Relaxed structures: W3Ir on amorphous SiO2

The learned potential PET-MAD made the oxide and the electrode by melting and quenching. DFT then relaxed the atoms toward forces of 0.1 eV/Å.

A periodic stack of oxide and electrode (Ir20O68Si34W59), relaxed in r2SCAN:
181
Lattice="10.5 0 0 0 10.5 0 0 0 26.2298" pbc="T T T"
Si 5.316 1.376 0.016
O 3.668 7.855 0.001
O 5.057 10.273 0.015
O 3.877 2.062 0.213
Si 2.079 7.524 0.238
O 8.274 3.468 0.306
O 1.653 5.946 0.263
O 6.312 7.992 0.322
O 8.734 9.201 0.497
Si 4.884 8.764 0.583
Si 2.631 2.844 0.854
O 6.379 1.764 1.173
Si 7.681 8.187 1.187
O 8.498 6.799 1.518
O 1.598 8.42 1.503
Si 7.754 2.553 1.564
O 1.703 1.863 1.733
O 3.179 3.995 1.849
O 8.83 1.442 2.1
O 4.626 8.899 2.17
O 7.184 8.705 2.637
O 7.368 3.591 2.755
O 10.38 9.786 2.907
Si 1.407 9.153 2.965
Si 8.76 6.453 3.072
Si 9.546 0.633 3.345
Si 1.733 1.527 3.313
Si 5.717 8.829 3.36
O 2.288 10.492 3.36
Si 3.384 4.056 3.452
O 9.802 5.244 3.565
O 4.942 3.995 3.77
O 0.234 1.603 3.933
O 7.359 6.246 3.875
O 2.82 5.47 3.969
O 9.603 7.532 4.025
O 1.959 8.035 4.016
O 2.62 2.698 4.078
Si 6.432 3.49 4.084
O 5.833 10.164 4.206
O 5.197 7.707 4.371
O 8.437 0.321 4.484
O 6.399 1.993 4.565
Si 10.092 6.218 4.912
Si 2.403 6.739 4.888
Si 6.905 0.557 4.99
O 6.998 4.252 5.381
Si 7.39 5.798 5.459
O 1.017 6.257 5.616
O 8.925 5.922 5.998
O 3.514 7.017 6.048
Si 5.064 7.769 6.045
O 6.331 6.628 6.362
O 6.699 0.336 6.587
W 2.24 2.275 6.923
W 5.398 9.548 7.736
W 3.091 10.4 8.011
W 6.98 1.43 8.325
W 10.008 3.322 8.301
W 4.245 2.419 8.368
Ir 2.176 4.317 8.402
W 3.313 7.492 8.394
Ir 6.857 4.028 8.508
W 0.778 9.386 8.542
W 0.755 6.547 8.642
W 6.49 7.097 8.65
W 8.98 8.23 8.856
W 4.588 5.16 9.115
Ir 9.243 0.794 9.174
W 1.373 1.674 9.175
W 8.761 5.76 9.466
W 6.986 9.647 9.811
W 4.582 0.303 10.241
W 8.452 3.303 10.441
W 5.676 2.907 10.513
W 0.442 4.128 10.515
W 2.264 9.043 10.524
W 2.559 5.996 10.563
W 4.789 7.878 10.623
W 3.011 3.183 10.83
W 6.597 5.479 10.989
W 0.194 7.182 11.047
Ir 9.673 9.54 11.089
W 7.617 1.134 11.543
W 10.48 1.471 11.505
W 7.769 7.73 11.596
Ir 2.381 0.921 11.914
Ir 9.149 5.314 12.17
W 4.39 4.891 12.294
W 6.264 9.727 12.486
W 4.872 1.592 12.725
W 6.965 3.529 12.809
W 2.69 7.164 12.909
W 1.256 4.951 12.998
Ir 1.071 9.268 13.048
W 3.739 9.579 12.998
Ir 5.348 7.202 13.149
W 9.485 2.99 13.421
W 9.029 10.442 13.523
Ir 2.953 3.022 13.617
W 9.671 7.567 13.579
W 7.334 5.858 13.995
W 1.08 1.23 14.159
W 7.143 1.455 14.448
W 7.303 8.605 14.531
W 5.267 3.627 14.806
Ir 9.896 5.473 14.935
W 3.215 5.29 15.005
Ir 5.092 10.445 15.078
Ir 1.32 7.399 15.201
Ir 1.034 3.464 15.341
Ir 2.465 9.992 15.304
W 4.137 7.958 15.393
W 10.216 9.501 15.745
W 7.92 3.976 15.845
W 9.408 1.707 15.967
W 3.392 1.927 16.145
W 5.758 5.863 16.263
W 8.359 7.163 16.418
W 7.773 10.246 16.535
W 5.943 1.821 16.922
Ir 6.053 8.367 17.039
Ir 1.177 1.071 17.072
Ir 2.995 6.478 17.333
W 2.252 4.068 17.409
W 0.223 6.157 17.393
W 1.632 8.748 17.388
Ir 3.963 9.998 17.421
Ir 10.133 3.613 17.638
W 4.82 3.941 17.72
W 7.964 5.223 18.038
Ir 7.756 2.711 18.215
W 9.739 8.329 18.219
O 3.303 9.756 19.884
O 4.592 4.498 20.121
O 3.179 2.09 20.184
O 7.742 0.445 20.324
O 4.976 7.331 20.28
O 9.725 9.029 20.435
Si 2.812 0.61 20.729
Si 4.46 8.842 20.66
O 1.214 0.409 20.856
O 5.658 2.278 20.929
Si 4.249 3.071 20.927
O 5.514 10.068 20.856
Si 4.85 5.885 21.046
Si 6.403 0.889 21.156
Si 8.433 9.779 21.209
Si 0.262 9.828 21.537
O 7.402 8.745 21.906
O 6.133 5.462 22.006
O 3.55 5.953 22.023
O 3.804 8.582 22.137
O 3.504 0.607 22.225
O 9.47 0.007 22.256
O 3.671 3.443 22.4
O 0.984 8.91 22.64
O 7.015 1.023 22.669
Si 3.449 4.85 23.214
Si 3.909 9.828 23.166
Si 6.736 8.693 23.417
Si 6.162 5.686 23.656
O 5.462 9.717 23.682
O 6.088 7.283 23.755
O 8.308 2.973 23.942
O 2.045 5.018 23.984
Si 7.35 1.678 24.107
O 4.753 5.048 24.194
Si 1.244 9.224 24.224
O 8.072 8.861 24.299
O 2.748 9.865 24.309
O 7.432 5.222 24.563
O 5.921 1.939 24.84
O 10.492 10.052 24.851
O 8.175 0.751 25.146
Si 8.556 4.13 25.066
O 10.07 4.766 25.073
O 1.297 7.89 25.093
Si 8.927 9.842 25.252
Si 1.186 4.84 25.367
O 1.672 3.415 25.937

A periodic stack of oxide and electrode (Ir20O68Si34W59), relaxed in r2SCAN:
181
Lattice="10.5 0 0 0 10.5 0 0 0 27.2148" pbc="T T T"
O 3.146 0.576 0.217
O 2.214 4.147 0.809
O 4.806 9.205 0.984
O 9.542 8 1.071
Si 0.052 6.748 1.236
Si 6.153 8.356 1.162
O 7.368 9.403 1.306
O 9.732 5.348 1.354
Si 3.703 10.264 1.481
O 9.615 0.046 1.853
O 1.123 1.887 1.909
Si 8.814 9.149 1.976
O 2.454 9.362 2.014
Si 1.844 3.333 2.209
O 9.217 2.751 2.322
O 4.364 0.898 2.442
Si 10.169 1.419 2.501
O 0.942 7.194 2.535
O 6.051 7.387 2.472
Si 9.673 4.3 2.599
O 3.503 7.014 2.914
Si 2.239 8.047 2.96
O 0.745 4.191 3.058
O 3.095 3.021 3.187
O 8.526 8.64 3.489
O 8.638 5.038 3.564
Si 4.888 7.537 3.595
Si 4.03 1.806 3.748
O 4.649 9.143 3.863
O 10.313 1.039 4.073
O 5.269 2.534 4.504
O 2.202 8.688 4.465
O 3.365 0.723 4.797
Si 3.483 9.608 4.932
Si 8.267 5.264 5.116
O 5.154 6.921 5.065
Si 8.24 8.465 5.088
O 6.744 4.683 5.352
O 8.469 6.864 5.423
Si 10.223 0.41 5.546
Si 6.223 3.154 5.665
O 6.775 8.781 5.741
O 9.178 9.658 5.697
O 7.591 2.283 5.772
O 9.296 4.295 5.917
O 1.112 10.331 6.114
Si 5.519 7.857 6.412
O 4.12 9.022 6.353
O 9.942 1.7 6.548
Si 8.802 2.928 6.741
O 5.513 3.058 7.158
W 1.106 9.752 7.951
W 3.377 8.758 8.395
Ir 5.604 7.164 8.616
W 6.749 9.702 8.62
W 0.349 1.815 8.684
Ir 9.154 8.432 8.701
W 6.173 1.788 8.773
W 5.446 4.431 8.797
Ir 8.431 3.38 8.922
W 3.225 5.689 8.892
W 0.018 5.13 9.09
W 7.993 6.17 9.136
Ir 1.328 7.506 9.363
Ir 2.062 3.52 9.626
W 2.417 0.694 9.766
W 8.427 0.942 10.045
W 4.758 9.813 10.225
W 0.027 9.857 10.382
Ir 4.363 2.169 10.53
Ir 3.737 7.264 10.78
W 7.539 8.923 10.878
W 6.734 3.552 10.957
W 10.446 2.363 11.13
W 4.069 4.697 11.204
Ir 9.034 4.656 11.187
W 9.582 7.236 11.151
W 1.281 5.519 11.288
W 6.508 6.222 11.282
W 6.473 0.831 11.661
W 1.773 8.483 11.877
Ir 1.52 0.571 12.293
Ir 5.343 8.628 12.533
W 3.986 0.478 12.712
W 2.304 3.18 12.678
W 9.466 9.966 12.782
W 8.327 2.201 12.893
W 5.164 3.38 13.13
W 10.261 4.532 13.377
W 7.858 7.304 13.374
Ir 7.484 4.689 13.497
W 2.628 5.731 13.59
W 0.155 7.214 13.573
W 5.161 6.333 13.653
W 7.106 9.91 13.843
W 0.329 2.017 14.079
Ir 2.968 8.271 14.13
W 0.869 9.865 14.633
W 3.123 1.565 14.803
W 6.163 1.708 14.891
W 4.84 9.593 15.145
W 8.897 0.774 15.443
W 3.842 4.033 15.412
W 9.007 8.563 15.436
W 1.235 4.53 15.542
W 8.794 3.365 15.577
W 9.19 5.956 15.733
W 6.419 4.851 15.848
Ir 6.491 7.593 15.85
W 1.141 7.306 16.014
W 3.956 6.58 16.244
Ir 0.834 1.337 16.634
W 2.618 9.662 16.578
W 7.065 10.129 16.84
W 4.388 1.167 17.102
Ir 6.777 2.401 17.384
W 10.451 9.461 17.411
Ir 2.572 2.835 17.58
Ir 10.305 4.055 17.616
W 9.098 1.498 17.908
W 4.848 4.099 17.863
W 7.884 5.064 17.914
W 2.421 5.373 17.851
Ir 8.238 7.682 17.922
W 4.92 9.011 17.928
W 0.087 6.848 18.21
W 5.547 6.429 18.383
Ir 2.558 7.874 18.4
Ir 8.036 10.051 19.129
W 5.866 0.712 19.16
O 10.338 3.364 20.037
O 5.636 6.017 20.815
O 4.679 1.12 20.971
O 2.082 2.299 20.959
O 8.177 4.565 20.989
Si 0.487 2.33 21.187
Si 9.781 4.4 21.224
O 10.433 0.824 21.318
O 10.195 8.565 21.287
O 4.269 3.807 21.355
Si 3.586 2.37 21.464
Si 7.141 5.707 21.532
O 10.357 5.889 21.542
O 8.011 7.023 21.838
Si 4.872 5.129 22.062
Si 9.623 7.249 22.055
Si 10.339 9.945 22.159
O 10.413 3.365 22.35
Si 4.602 0.474 22.553
O 3.816 9.574 22.657
O 6.338 4.986 22.791
O 3.631 1.737 22.975
O 1.191 9.802 23.049
O 3.773 5.678 23.09
O 8.973 9.906 23.077
O 5.971 0.522 23.389
O 9.808 7.557 23.668
Si 2.568 9.273 23.696
O 2.513 7.706 24.081
Si 8.889 8.776 24.283
O 10.087 1.74 24.479
Si 3.511 6.49 24.492
O 7.489 8.032 24.613
O 4.945 7.13 24.91
Si 6.048 0.59 25.037
O 2.894 10.104 25.028
O 7.529 1.127 25.45
Si 6.141 8.032 25.52
O 9.351 9.73 25.536
Si 9.147 0.868 25.552
O 4.763 1.45 25.551
O 2.059 2.002 25.605
O 2.858 5.504 25.623
O 5.756 9.602 25.584
Si 0.499 2.419 25.71
Si 3.234 0.929 25.886
O 0.605 4.029 25.949
Si 1.699 5.01 26.702
O 9.981 1.618 26.783
O 6.39 7.492 27.023
O 1.037 6.426 27.187

A periodic stack of oxide and electrode (Ir20O68Si34W59), relaxed in r2SCAN:
181
Lattice="10.5 0 0 0 10.5 0 0 0 27.4903" pbc="T T T"
Si 1.317 0.09 0.108
O 0.427 3.166 0.211
Si 2.767 6.311 0.173
O 0.73 9.123 0.312
Si 0.077 7.681 0.522
O 1.232 6.547 0.662
Si 3.568 3.729 1.348
O 3.563 5.371 1.26
O 6.225 9.11 1.339
O 1.158 0.98 1.455
Si 0.85 2.568 1.671
O 9.653 7.808 1.828
O 4.813 2.998 2.086
O 2.213 3.3 2.142
O 6.703 1.047 2.383
Si 6.617 9.924 2.678
O 10.176 2.786 2.771
Si 5.889 2.29 3.079
Si 9.251 8.226 3.327
O 8.062 9.373 3.264
O 6.773 3.539 3.639
O 5.291 9.669 3.623
O 8.615 6.913 4.014
O 2.858 0.787 4.158
O 0.148 8.51 4.189
O 5.267 1.551 4.4
Si 10.073 3.164 4.352
Si 4.371 0.181 4.513
O 10.22 4.78 4.506
O 0.805 2.388 5.034
O 4.39 5.475 4.955
O 8.666 2.76 5.105
Si 9.259 5.939 5.129
Si 7.335 3.741 5.165
Si 2.294 1.862 5.267
O 3.35 3.077 5.308
O 2.232 6.946 5.519
Si 0.873 7.903 5.564
O 7.939 5.164 5.691
Si 4.454 4.091 5.844
O 4.042 9.926 5.903
O 5.972 3.559 6.079
Si 3.618 6.345 6.124
O 10.18 6.89 6.108
O 1.38 9.202 6.408
O 2.304 1.146 6.74
O 4.579 7.326 6.932
Si 2.77 10.026 6.996
O 3.686 4.885 7.123
W 8.571 9.983 8.806
W 4.861 7.43 8.857
Ir 10.305 1.98 9.135
W 2.465 1.804 9.162
Ir 8.937 4.34 9.181
W 0.713 9.836 9.188
Ir 5.039 1.618 9.294
Ir 1.113 4.354 9.317
W 3.71 4.446 9.281
W 7.272 6.727 9.31
Ir 2.199 7.125 9.295
W 3.376 9.695 9.375
W 7.723 1.786 9.489
Ir 6.345 4.114 9.46
W 10.188 6.518 9.713
W 6.151 9.58 9.665
W 8.914 8.552 10.842
W 5.05 5.761 11.22
W 9.61 0.633 11.321
W 10.153 3.523 11.309
W 1.173 8.521 11.271
W 1.797 0.585 11.431
W 7.815 5.38 11.408
W 2.408 5.757 11.381
W 4.962 3.183 11.485
W 4.503 0.648 11.599
Ir 2.299 3.139 11.559
W 3.902 8.316 11.613
Ir 7.081 10.454 11.848
Ir 7.645 2.635 11.898
Ir 6.594 7.83 11.859
W 10.114 6.415 12.327
Ir 0.589 1.912 13.479
Ir 6.256 4.309 13.464
W 3.675 4.52 13.632
W 0.26 9.477 13.581
W 3.254 1.794 13.694
W 9.065 3.989 13.72
W 1.082 4.541 13.714
W 4.712 6.952 13.724
W 2.024 7.151 13.672
W 8.238 8.915 13.719
W 2.888 9.611 13.745
W 5.545 9.637 13.8
W 8.618 1.125 13.883
Ir 6.041 1.703 13.953
W 7.594 6.378 14.031
W 10.065 6.783 14.909
Ir 6.673 8.171 15.749
W 4.797 3.187 15.798
W 7.514 3.391 15.829
W 4.369 0.56 15.898
W 2.131 3.025 15.902
W 5.503 5.639 15.945
W 2.639 5.72 15.897
W 1.583 0.435 15.983
Ir 1.437 8.345 15.985
W 7.183 0.322 16.055
W 9.764 1.893 16.06
Ir 10.261 4.554 16.125
W 4.059 8.174 16.098
W 9.473 9.439 16.058
W 7.984 6.044 16.822
W 10.402 6.771 17.714
Ir 6.223 1.981 17.754
W 5.505 9.774 17.866
W 3.556 1.793 18.017
Ir 3.997 4.721 18.037
W 1.359 4.1 18.106
Ir 7.9 8.769 18.063
W 0.894 1.541 18.195
W 2.529 6.944 18.155
W 5.494 7.036 18.187
W 2.892 9.659 18.152
W 0.278 9.265 18.329
Ir 8.921 0.79 18.399
W 9.097 3.816 18.37
W 6.541 4.278 18.805
W 7.887 6.484 19.196
Si 9.335 1.821 20.442
O 9.899 3.527 20.474
O 6.306 3.623 20.592
O 0.359 8.778 21.102
O 0.098 1.041 21.218
O 0.696 5.922 21.255
O 8.14 1.968 21.561
O 5.596 1.22 21.655
Si 6.622 2.506 21.726
Si 10.39 4.53 21.671
Si 0.762 7.409 21.961
Si 0.123 10.151 22.037
O 9.102 5.054 22.547
O 2.226 7.732 22.606
O 0.793 3.627 22.683
O 3.982 9.76 22.703
O 9.165 9.989 22.687
Si 5.23 0.266 22.93
O 10.134 7.372 23.14
O 1.358 10.131 23.106
O 6.448 3.126 23.232
O 6.559 9.891 23.306
Si 2.634 9.135 23.36
Si 9.524 6.022 23.802
Si 8.082 10.038 23.857
O 4.817 1.295 24.133
Si 0.758 3.805 24.299
Si 5.585 2.683 24.532
O 0.283 5.334 24.57
O 8.181 0.93 24.672
O 8.295 6.318 24.795
O 2.875 8.863 24.945
O 8.469 8.886 24.907
O 2.155 3.398 24.958
O 4.632 3.908 24.968
O 10.166 2.899 25.056
Si 8.366 7.579 25.822
O 6.405 2.349 25.89
Si 3.316 4.011 25.886
Si 7.609 1.317 26.139
O 2.894 5.529 26.246
O 5.085 9.364 26.333
O 0.505 0.853 26.427
Si 3.512 9.073 26.425
Si 10.226 2.27 26.534
O 9.672 7.334 26.73
O 7.084 7.762 26.778
O 7.293 10.468 26.947
O 8.713 2.073 27.026
O 2.851 10.366 27.146
Si 6.402 9.164 27.232
O 3.508 3.206 27.29
O 3.385 7.775 27.393

A periodic stack of oxide and electrode (Ir20O68Si34W59), relaxed in r2SCAN:
181
Lattice="10.5 0 0 0 10.5 0 0 0 26.6191" pbc="T T T"
O 6.622 5.072 0.083
Si 7.853 4.028 0.272
Si 5.008 5.296 0.253
O 3.142 1.83 0.598
O 0.67 2.894 0.781
O 9.17 4.706 0.921
O 4.539 3.969 1.035
O 4.535 6.509 1.216
O 7.473 2.799 1.25
Si 3.726 7.894 1.342
O 1.136 5.406 1.412
O 8.783 9.179 1.413
Si 0.071 4.197 1.554
Si 4.048 2.603 1.682
O 2.287 7.66 2.038
O 5.317 1.726 2.181
O 4.551 8.873 2.311
Si 1.175 6.605 2.505
Si 6.72 2.429 2.619
O 10.224 7.307 2.567
Si 9.28 8.576 2.836
O 3.065 2.934 2.919
O 10.367 3.967 3.166
O 6.331 3.759 3.506
O 0.965 1.331 3.602
O 7.662 1.487 3.571
O 8 8.212 3.721
O 10.128 9.648 3.677
Si 4.8 8.794 3.893
O 1.439 5.915 3.959
Si 2.231 2.231 4.085
O 5.635 7.456 4.28
O 5.559 10.166 4.287
Si 0.651 4.583 4.479
Si 0.23 0.289 4.599
O 3.362 8.874 4.686
O 3.144 1.097 4.786
Si 7.169 7.42 4.852
O 1.682 3.438 5.013
Si 6.205 3.576 5.124
O 7.96 6.028 5.135
Si 8.074 1.577 5.165
O 5.294 2.236 5.341
O 9.583 1.097 5.418
Si 2.907 10.171 5.539
Si 5.55 0.658 5.561
O 7.737 3.12 5.595
O 10.181 4.934 5.716
O 1.285 10.166 5.71
O 5.581 4.798 5.934
O 7.097 0.615 6.059
O 7.065 8.192 6.274
Si 8.779 5.394 6.463
O 4.332 10.453 6.511
W 5.612 5.292 7.802
W 6.698 7.69 8.065
Ir 1.746 7.929 8.289
W 4.544 9.306 8.286
Ir 9.586 0.679 8.464
W 0.898 5.517 8.522
Ir 3.119 4.415 8.782
W 8.145 5.263 8.804
W 9.569 7.481 8.99
Ir 9.905 3.406 9.145
W 3.941 6.926 9.193
W 8.019 9.546 9.437
Ir 1.31 1.481 9.511
W 7.679 1.954 9.502
Ir 5.73 3.56 9.514
Ir 5.424 0.689 9.758
Ir 2.943 9.492 10.269
W 3.544 2.192 10.365
W 0.292 9.634 10.358
W 5.732 8.671 10.606
W 1.461 7.125 10.714
W 1.405 3.894 10.879
W 6.375 6.026 10.857
W 9.895 5.507 11.084
W 9.703 1.653 11.163
Ir 3.996 4.606 11.216
W 7.841 3.811 11.364
W 8.362 7.738 11.362
W 7.039 0.11 11.912
W 3.969 7.334 11.912
W 1.644 1.025 12.069
Ir 5.602 2.536 12.186
W 4.235 10.468 12.241
W 9.485 9.771 12.665
W 1.778 8.826 12.799
W 0.014 3.627 13.023
W 2.163 5.684 13.127
Ir 10.358 7.211 13.08
W 3.256 2.927 13.236
W 6.506 8.139 13.206
W 5.299 5.241 13.265
W 7.958 2.115 13.388
W 8.14 5.294 13.614
W 5.438 0.676 14.342
Ir 10.4 1.152 14.272
W 4.046 8.437 14.356
W 2.511 0.327 14.523
W 8.019 10.31 14.844
Ir 8.516 7.63 14.99
W 6.185 3.419 15.054
W 0.041 5.701 15.174
W 1.509 3.306 15.282
W 3.567 5.044 15.323
W 9.089 3.232 15.376
Ir 6.101 6.274 15.387
Ir 1.889 7.643 15.459
W 0.057 9.357 15.722
W 3.928 2.132 16.024
W 6.104 8.758 15.986
W 3.664 9.953 16.666
W 6.411 0.948 16.787
W 8.106 5.566 16.768
W 1.302 1.097 16.972
W 9.108 1.06 17.017
W 4.166 7.114 17.141
W 10.384 4.049 17.427
W 5.201 4.38 17.411
W 1.998 5.598 17.376
Ir 10.231 7.093 17.362
Ir 7.662 3.174 17.515
W 8.201 8.841 17.5
W 2.523 3.142 17.911
Ir 6.498 7.009 18.154
W 2.121 8.284 18.153
Ir 0 9.702 18.317
W 5.607 9.485 18.507
Ir 4.599 1.399 18.582
W 7.854 0.296 19.041
W 2.417 0.206 19.114
O 5.314 4.315 19.622
Si 4.307 2.967 20.198
O 2.686 3.429 20.408
O 7.767 3.395 20.662
O 1.646 0.998 20.767
O 10.476 3.107 20.904
Si 6.312 4.1 20.935
O 8.97 0.958 21.155
Si 1.51 2.546 21.188
Si 8.999 2.623 21.38
O 0.061 9.103 21.446
O 5.208 3.094 21.617
O 8.743 6.904 21.629
O 6.499 5.5 21.687
Si 9.74 10.373 22.147
Si 9.649 8.036 22.326
Si 7.571 6.286 22.584
O 1.777 2.737 22.772
O 8.703 9.313 22.856
O 8.738 2.795 22.959
O 0.023 0.611 23.349
O 2.483 5.158 23.415
O 6.918 7.511 23.38
O 10.431 7.281 23.522
O 8.192 5.277 23.667
Si 1.606 3.875 23.89
Si 8.966 3.933 24.083
O 0.047 4.231 24.141
O 3.585 7.526 24.069
O 5.351 9.47 24.432
Si 3.013 6.106 24.607
Si 6.607 8.4 24.678
O 1.235 9.158 24.69
Si 0.487 0.087 24.828
Si 0.61 7.676 24.95
Si 4.377 8.388 25.19
O 2.218 3.51 25.34
O 1.673 6.568 25.426
O 1.468 1.14 25.468
O 8.323 3.417 25.462
O 4.145 5.376 25.495
O 7.773 9.009 25.54
O 5.684 7.482 25.673
O 9.791 10.445 25.906
O 10.008 7.812 26.127
Si 1.851 2.362 26.412
O 3.519 8.659 26.528
Si 9.077 9.105 26.455

A periodic stack of oxide and electrode (Ir20O68Si34W59), relaxed in r2SCAN:
181
Lattice="10.5 0 0 0 10.5 0 0 0 27.3077" pbc="T T T"
Si 1.195 6.295 0.197
O 1.723 1.982 0.448
O 4.683 8.66 0.476
O 7.643 10.409 0.54
Si 0.83 3.357 0.552
O 1.462 4.814 0.816
O 1.263 9.899 0.906
Si 6.11 5.514 1.343
O 0.738 7.322 1.364
O 4.675 6.241 1.521
O 7.432 6.53 1.462
O 10.25 3.178 1.762
Si 4.381 7.824 1.817
Si 1.382 8.678 1.978
Si 8.007 0.088 2.094
O 9.572 0.439 2.302
O 2.907 8.252 2.307
O 7.18 1.439 2.585
O 6.618 4.706 2.711
Si 7.831 5.839 2.918
O 5.369 8.207 3.007
O 7.75 9.245 2.985
O 9.304 5.222 3.108
Si 10.062 3.803 3.245
O 0.641 9.17 3.348
Si 10.455 0.12 3.627
O 1.167 1.205 3.82
Si 6.713 8.316 3.874
Si 6.409 1.558 3.976
O 1.023 3.849 3.997
O 4.936 2.209 4.148
O 7.542 6.922 4.062
O 9.219 2.856 4.245
O 6.115 0.01 4.307
Si 1.329 2.479 4.821
O 9.465 0.335 4.921
O 7.247 2.058 5.319
O 6.113 8.432 5.447
Si 4.166 1.756 5.523
O 2.771 2.508 5.507
Si 9.184 1.842 5.566
Si 5.613 9.93 5.736
O 4.114 0.118 5.772
O 0.321 2.237 6.102
O 5.026 2.317 6.806
O 6.508 0.133 6.897
Si 6.788 1.811 7.069
O 8.641 1.804 7.109
W 1.091 1.939 8.287
Ir 1.81 6.153 8.26
W 3.929 2.89 8.617
W 7.935 7.584 8.946
W 7.978 2.721 9.047
W 2.834 8.415 8.974
Ir 7.099 10.003 9.006
W 9.623 4.951 9.239
Ir 7.033 5.189 9.427
W 10.492 7.524 9.412
W 4.229 5.303 9.51
W 1.663 4.096 9.645
Ir 1.05 10.199 9.615
W 5.257 7.707 9.977
Ir 4.968 0.402 10.071
W 2.674 1.599 10.402
W 10.226 2.197 10.371
W 9.129 9.802 10.383
Ir 5.523 3.029 10.47
W 2.364 6.737 10.838
W 7.34 1.284 11.195
W 8.211 6.958 11.345
W 3.219 9.495 11.34
W 8.225 3.938 11.586
W 0.053 5.271 11.591
Ir 6.059 5.427 11.786
W 6.242 9.248 11.753
W 3.632 4.27 11.886
W 0.395 8.058 11.911
W 0.848 0.224 12.313
W 4.347 7.235 12.447
W 1.37 2.839 12.487
W 4.346 1.361 12.559
Ir 8.766 9.34 12.872
W 9.147 1.616 13.066
W 6.2 2.986 13.297
W 2.043 5.657 13.742
W 6.746 7.571 13.741
W 2.129 8.313 13.721
W 6.888 0.292 13.861
Ir 10.006 4.192 13.927
Ir 9.57 6.936 13.889
Ir 4.572 9.532 13.933
Ir 7.547 5.071 14.15
Ir 4.911 5.317 14.17
W 2.455 0.54 14.34
W 3.338 3.202 14.329
W 0.11 9.439 14.876
W 0.421 2.014 15.062
W 8.101 2.695 15.368
W 4.004 7.419 15.398
W 5.112 1.16 15.592
W 8.576 0.128 15.945
Ir 6.325 9.022 15.875
W 1.095 6.889 15.952
W 5.715 3.665 16.11
W 9.145 5.358 16.222
Ir 1.022 4.226 16.312
W 6.498 6.282 16.318
W 8.787 7.94 16.418
W 3.465 5.109 16.523
W 2.78 9.443 16.559
W 2.925 2.162 16.712
W 0.748 0.46 17.177
W 9.665 2.728 17.487
Ir 7.242 1.557 17.768
Ir 7.532 4.281 17.883
W 4.77 7.703 17.867
Ir 0.291 8.594 17.88
W 4.715 0.04 18.049
W 2.336 6.882 18.147
W 7.011 9.439 18.244
W 5.019 2.693 18.371
Ir 2.777 3.915 18.699
W 5.054 5.254 18.71
Ir 7.204 6.811 18.746
W 2.605 0.955 18.897
W 9.292 0.347 18.955
W 8.993 8.428 19.585
O 9.254 4.815 20.259
O 1.329 3.528 20.417
O 1.155 6.21 20.391
Si 0.343 4.804 20.709
O 2.334 1.003 21.155
O 2.422 8.517 21.402
Si 9.78 0.579 21.537
O 9.083 8.267 21.508
Si 1.58 2.456 21.688
Si 1.853 7.006 21.701
Si 8.774 4.749 21.882
Si 1.99 10.008 21.984
O 0.128 1.946 22.087
O 3.023 5.94 22.12
O 0.407 9.987 22.144
O 7.53 3.792 22.201
O 10.386 4.536 22.279
O 8.515 0.512 22.595
O 8.458 6.129 22.612
O 2.47 3.324 22.734
O 0.613 7.091 22.725
Si 9.498 7.381 22.782
O 4.915 4.074 22.903
Si 3.394 4.647 23.071
Si 6.394 3.549 23.367
O 2.762 10.274 23.37
O 6.591 1.967 23.72
Si 8.019 1.185 23.959
O 9.272 7.772 24.33
O 9.157 2.25 24.478
O 3.096 5.304 24.547
O 6.705 4.383 24.701
O 2.434 8.041 24.69
Si 2.776 9.644 24.858
O 7.916 0.149 25.197
Si 3.182 6.723 25.342
O 4.732 7.142 25.53
O 4.272 9.745 25.467
O 1.77 0.023 25.78
Si 9.261 7.163 25.837
Si 9.474 2.468 26.042
O 8.175 5.978 26.049
O 6.655 8.683 26.086
Si 7.346 4.592 26.155
Si 5.089 8.566 26.227
O 0.137 6.445 26.297
O 0.174 3.497 26.373
Si 7.894 9.633 26.452
O 8.16 3.249 26.625
O 10.032 1.06 26.735
O 9.089 8.554 26.679
O 2.622 6.646 26.851
Si 1.074 0.593 27.138
O 6.155 4.733 27.254
